Relaxed structures from a DFT study of one In atom on free-standing monolayer 1H-MoS2 with two neighbouring empty S columns

They can include metastable forms and reference structures, such as a clean host or a free molecule. Learned potentials proposed many of the starting structures, and made any amorphous part.

A slab (InMo27S50, net moment 1 μB), relaxed in r2SCAN+rVV10:
78
Lattice="14.2758 8.2421 0 -14.2758 8.2421 0 0 0 17" pbc="T T F"
S 12.082 7.006 6.216
S 10.429 9.619 6.249
S 2.16 1.251 6.253
S -2.337 4 6.262
S 0.739 3.974 6.269
S -5.547 4.118 6.255
S 3.926 4.067 6.267
S 7.139 4.126 6.263
S -0.798 6.837 6.262
S 2.359 6.83 6.261
S -10.436 6.892 6.259
S -7.169 6.881 6.26
S -3.958 6.853 6.259
S 5.546 6.861 6.263
S 8.771 6.893 6.261
S -8.783 9.615 6.267
S -5.552 9.629 6.264
S -2.36 9.646 6.262
S 0.786 9.63 6.261
S 3.943 9.628 6.262
S 7.158 9.619 6.258
S -3.916 12.415 6.265
S 5.53 12.373 6.258
S -0.727 12.496 6.253
S 2.307 12.464 6.263
Mo 0.619 2.132 7.81
Mo -2.227 2.157 7.802
Mo -7.148 5.04 7.808
Mo -3.95 4.999 7.806
Mo -0.797 4.97 7.809
Mo 2.346 4.974 7.812
Mo 5.532 5.017 7.812
Mo 8.75 5.06 7.81
Mo -12.083 7.682 7.799
Mo -8.778 7.793 7.813
Mo -5.557 7.783 7.81
Mo -2.374 7.786 7.81
Mo 0.782 7.772 7.812
Mo 3.947 7.777 7.811
Mo 7.157 7.786 7.809
Mo 10.396 7.814 7.807
Mo 13.498 7.9 7.787
Mo -10.4 10.476 7.817
Mo -7.16 10.532 7.813
Mo 5.549 10.536 7.809
Mo 8.766 10.532 7.806
Mo -3.948 10.566 7.81
Mo -0.771 10.588 7.809
Mo 2.349 10.567 7.812
Mo 3.926 13.308 7.808
Mo -2.304 13.374 7.807
Mo 0.792 13.506 7.797
S -2.339 3.996 9.348
S 2.306 12.469 9.35
S 0.737 3.974 9.351
S -5.545 4.117 9.358
S 3.928 4.072 9.359
S 7.142 4.128 9.36
S -3.958 6.85 9.358
S -0.8 6.835 9.357
S 2.359 6.83 9.361
S -10.433 6.886 9.356
S -7.165 6.877 9.359
S 5.548 6.863 9.357
S 8.773 6.895 9.355
S 12.09 7.015 9.386
S -12.114 9.482 9.373
S -8.777 9.614 9.36
S -5.549 9.628 9.357
S -2.36 9.646 9.357
S 0.783 9.627 9.36
S 3.946 9.628 9.358
S 7.161 9.621 9.358
S 10.431 9.621 9.359
S -3.913 12.418 9.354
S 5.532 12.373 9.358
S -0.724 12.501 9.354
In 1.028 15.074 10.784

A slab (InMo27S50, net moment 1 μB), relaxed in r2SCAN+rVV10:
78
Lattice="14.2758 8.2421 0 -14.2758 8.2421 0 0 0 17" pbc="T T F"
S 1.003 0.661 6.277
S -2.107 15.151 6.272
S 0.745 3.964 6.427
S 3.935 4.047 6.437
S -5.548 4.146 6.378
S -2.348 4.149 6.364
S 7.167 4.14 6.388
S 2.392 6.803 6.41
S -10.479 6.923 6.398
S -7.199 6.908 6.401
S -3.977 6.904 6.382
S -0.779 6.876 6.39
S 5.592 6.862 6.384
S 8.849 6.907 6.367
S -8.817 9.631 6.43
S -5.554 9.648 6.39
S -2.354 9.642 6.381
S 0.82 9.604 6.386
S 3.981 9.606 6.378
S 7.189 9.627 6.367
S 10.469 9.671 6.364
S -3.884 12.401 6.377
S -0.702 12.412 6.367
S 2.345 12.416 6.377
S 5.535 12.38 6.382
Mo -0.366 15.779 7.752
Mo -2.241 2.393 7.923
Mo 5.569 5.033 7.941
Mo -7.153 5.051 7.934
Mo -3.969 5.069 7.931
Mo -5.571 7.813 7.939
Mo -2.374 7.808 7.939
Mo 0.81 7.774 7.947
Mo 3.993 7.769 7.938
Mo 7.218 7.796 7.916
Mo 10.515 7.836 7.877
Mo -7.15 10.549 7.94
Mo -0.754 10.545 7.938
Mo 2.394 10.534 7.936
Mo 5.577 10.53 7.924
Mo 8.79 10.545 7.911
Mo -3.935 10.568 7.935
Mo -5.476 13.313 7.918
Mo -2.256 13.34 7.912
Mo 3.926 13.298 7.938
Mo 0.802 13.36 7.935
Mo 0.376 2.241 8.003
Mo 3.911 2.268 8.024
Mo -0.79 5.048 7.955
Mo 2.371 4.962 7.977
Mo -12.114 7.583 7.974
Mo -8.811 7.817 7.963
S 2.132 1.254 9.401
S 8.881 6.926 9.436
S -2.036 15.259 9.415
S -5.547 4.129 9.474
S -2.367 4.138 9.509
S 3.975 4.099 9.531
S 7.187 4.154 9.479
S 2.4 6.837 9.496
S -10.424 6.853 9.533
S -7.179 6.89 9.486
S -3.977 6.897 9.491
S -0.789 6.891 9.503
S 5.615 6.877 9.479
S -8.76 9.639 9.527
S -2.358 9.647 9.493
S 0.821 9.615 9.492
S 3.991 9.613 9.485
S 7.201 9.623 9.466
S 10.477 9.64 9.455
S -5.546 9.651 9.488
S -3.88 12.427 9.47
S -0.715 12.424 9.498
S 2.35 12.404 9.496
S 5.541 12.365 9.479
S 0.726 4.058 9.55
In -0.911 1.231 10.728

A slab (InMo27S50, net moment 1 μB), relaxed in r2SCAN+rVV10:
78
Lattice="14.2758 8.2421 0 -14.2758 8.2421 0 0 0 17" pbc="T T F"
S 0.852 0.565 6.138
S 3.99 4.168 6.129
S -10.464 6.917 6.138
S -8.724 9.636 6.124
S 0.755 3.978 6.198
S -5.528 4.154 6.18
S -2.328 4.189 6.156
S 7.199 4.165 6.175
S 2.413 6.827 6.199
S -7.182 6.915 6.186
S -3.956 6.916 6.17
S -0.756 6.889 6.185
S 5.631 6.91 6.178
S 8.874 6.932 6.2
S -2.328 9.645 6.173
S 0.844 9.609 6.181
S 4.012 9.616 6.173
S -5.513 9.657 6.165
S 7.222 9.652 6.179
S 10.507 9.677 6.203
S -3.863 12.414 6.183
S -0.687 12.408 6.159
S 2.382 12.393 6.157
S 5.555 12.387 6.175
S -2.127 15.183 6.171
Mo 0.199 2.261 7.738
Mo 4.095 2.4 7.695
Mo 2.423 4.965 7.741
Mo -7.139 5.066 7.723
Mo -3.967 5.099 7.732
Mo 5.595 5.075 7.72
Mo -12.138 7.456 7.718
Mo -5.551 7.832 7.72
Mo -2.352 7.817 7.734
Mo 0.832 7.785 7.739
Mo 4.017 7.787 7.733
Mo 7.237 7.825 7.732
Mo 10.517 7.84 7.741
Mo -8.82 7.85 7.712
Mo -7.116 10.548 7.709
Mo -0.732 10.545 7.733
Mo 2.423 10.533 7.73
Mo 5.596 10.547 7.728
Mo -3.911 10.569 7.726
Mo 8.806 10.574 7.737
Mo -5.459 13.32 7.726
Mo -2.236 13.327 7.736
Mo 0.851 13.314 7.727
Mo 3.943 13.311 7.722
Mo -0.391 15.728 7.736
Mo -2.217 2.479 7.757
Mo -0.773 5.073 7.757
S -7.19 6.923 9.249
S 0.883 0.546 9.34
S 0.764 3.98 9.302
S 3.999 4.135 9.307
S -5.544 4.165 9.281
S -2.358 4.223 9.338
S 7.194 4.153 9.262
S 2.42 6.831 9.277
S -10.455 6.923 9.295
S -3.971 6.926 9.285
S -0.759 6.908 9.302
S 5.631 6.898 9.28
S 8.864 6.92 9.266
S -8.743 9.645 9.285
S -2.336 9.649 9.289
S 0.846 9.616 9.287
S 4.013 9.62 9.288
S -5.528 9.658 9.272
S 7.212 9.651 9.285
S 10.481 9.667 9.293
S -3.872 12.408 9.275
S -0.681 12.407 9.303
S 2.387 12.4 9.295
S 5.554 12.393 9.273
S -2.128 15.179 9.313
In -1.192 1.877 10.876

A slab (InMo27S50, net moment 1 μB), relaxed in r2SCAN+rVV10:
78
Lattice="14.2758 8.2421 0 -14.2758 8.2421 0 0 0 17" pbc="T T F"
S 0.822 0.55 6.229
S -2.318 4.184 6.235
S 4.002 4.157 6.238
S -8.736 9.636 6.245
S -3.87 12.399 6.25
S -0.683 12.397 6.235
S -2.152 15.164 6.222
S 0.778 3.969 6.298
S -5.527 4.158 6.272
S 7.204 4.162 6.252
S 2.416 6.828 6.284
S -10.488 6.937 6.275
S -7.193 6.915 6.292
S -3.957 6.906 6.263
S -0.754 6.88 6.269
S 5.629 6.912 6.258
S 8.861 6.931 6.264
S -5.516 9.645 6.252
S -2.327 9.633 6.254
S 0.848 9.607 6.268
S 4.013 9.623 6.264
S 7.217 9.659 6.261
S 10.506 9.678 6.268
S 2.388 12.401 6.258
S 5.546 12.401 6.282
Mo 0.186 2.24 7.838
Mo 4.074 2.399 7.816
Mo -2.194 2.465 7.823
Mo 2.435 4.976 7.836
Mo -7.136 5.064 7.825
Mo -3.953 5.088 7.823
Mo -0.761 5.063 7.838
Mo 5.614 5.079 7.8
Mo -12.189 7.468 7.847
Mo -5.551 7.825 7.815
Mo -2.35 7.81 7.82
Mo 0.831 7.782 7.824
Mo 4.018 7.789 7.818
Mo 7.236 7.827 7.807
Mo 10.505 7.837 7.799
Mo -8.821 7.852 7.833
Mo -0.733 10.54 7.814
Mo 2.423 10.532 7.823
Mo 5.596 10.55 7.822
Mo -7.107 10.558 7.795
Mo -3.911 10.561 7.804
Mo 8.814 10.567 7.815
Mo -5.456 13.32 7.796
Mo -2.248 13.311 7.8
Mo 0.837 13.308 7.817
Mo 3.934 13.321 7.838
Mo -0.435 15.699 7.8
S 7.214 4.164 9.345
S 8.866 6.923 9.335
S -3.873 12.404 9.348
S 0.782 3.968 9.393
S -5.526 4.149 9.37
S -2.331 4.176 9.419
S 4.019 4.178 9.405
S 2.418 6.843 9.367
S -10.474 6.935 9.419
S -7.179 6.915 9.356
S -3.96 6.913 9.377
S -0.759 6.895 9.386
S 5.639 6.903 9.359
S -2.335 9.645 9.37
S 0.841 9.613 9.373
S 4.015 9.619 9.378
S 7.223 9.647 9.367
S -8.714 9.657 9.388
S -5.52 9.658 9.358
S 10.502 9.66 9.357
S -0.697 12.402 9.384
S 2.373 12.395 9.392
S 5.556 12.39 9.375
S -2.163 15.158 9.367
S 0.723 0.504 9.463
In 2.909 1.808 10.778

A slab (InMo27S50, net moment 1 μB), relaxed in r2SCAN+rVV10:
78
Lattice="14.2758 8.2421 0 -14.2758 8.2421 0 0 0 17" pbc="T T F"
In 3.797 2.195 5.849
S 2.118 1.229 7.975
S -2.334 4.002 8.017
S 0.729 4 7.999
S -5.538 4.107 8.009
S 3.926 4.103 7.998
S 7.16 4.135 7.996
S -3.961 6.849 8.01
S -10.454 6.879 8.002
S -7.168 6.86 8.003
S -0.803 6.852 8.008
S 2.357 6.85 8.003
S 5.562 6.875 8.006
S 8.797 6.899 8.011
S -8.763 9.593 7.998
S -5.543 9.622 8.006
S -2.358 9.647 8.01
S 0.788 9.635 8.009
S 3.952 9.632 8.01
S 7.177 9.621 8.01
S 10.463 9.615 8.008
S -3.906 12.41 8.01
S 5.53 12.366 8.008
S -0.723 12.491 8.006
S 2.296 12.463 8.017
S -2.162 15.232 7.978
Mo 0.611 2.169 9.546
Mo 3.869 2.236 9.528
Mo 2.338 4.99 9.545
Mo 5.55 5.023 9.544
Mo -12.102 7.7 9.546
Mo -8.789 7.774 9.545
Mo -7.153 10.539 9.544
Mo -2.189 2.168 9.56
Mo -7.147 5.03 9.557
Mo -3.948 4.998 9.56
Mo -0.795 4.988 9.553
Mo 8.761 5.06 9.552
Mo -5.565 7.778 9.554
Mo -2.377 7.791 9.559
Mo 0.782 7.782 9.557
Mo 3.954 7.779 9.554
Mo 7.174 7.787 9.556
Mo 10.424 7.812 9.561
Mo 5.558 10.533 9.559
Mo 8.786 10.526 9.561
Mo -3.948 10.562 9.556
Mo -0.769 10.587 9.561
Mo 2.353 10.568 9.56
Mo 3.917 13.305 9.553
Mo -2.302 13.359 9.561
Mo 0.77 13.5 9.56
Mo -0.72 16.043 9.568
S 2.165 1.255 11.093
S -2.327 4.004 11.101
S 0.741 3.991 11.096
S -5.54 4.11 11.111
S 3.929 4.069 11.076
S 7.145 4.127 11.096
S -0.8 6.847 11.107
S 2.362 6.835 11.103
S -10.456 6.893 11.094
S -7.179 6.871 11.103
S -3.964 6.852 11.107
S 5.559 6.86 11.098
S 8.791 6.892 11.103
S -8.79 9.612 11.076
S -5.559 9.627 11.098
S -2.362 9.647 11.109
S 0.789 9.632 11.111
S 3.952 9.628 11.107
S 7.175 9.617 11.108
S 10.462 9.616 11.115
S -3.916 12.409 11.104
S 5.526 12.371 11.106
S -0.722 12.49 11.117
S 2.3 12.468 11.1
S -2.169 15.228 11.151
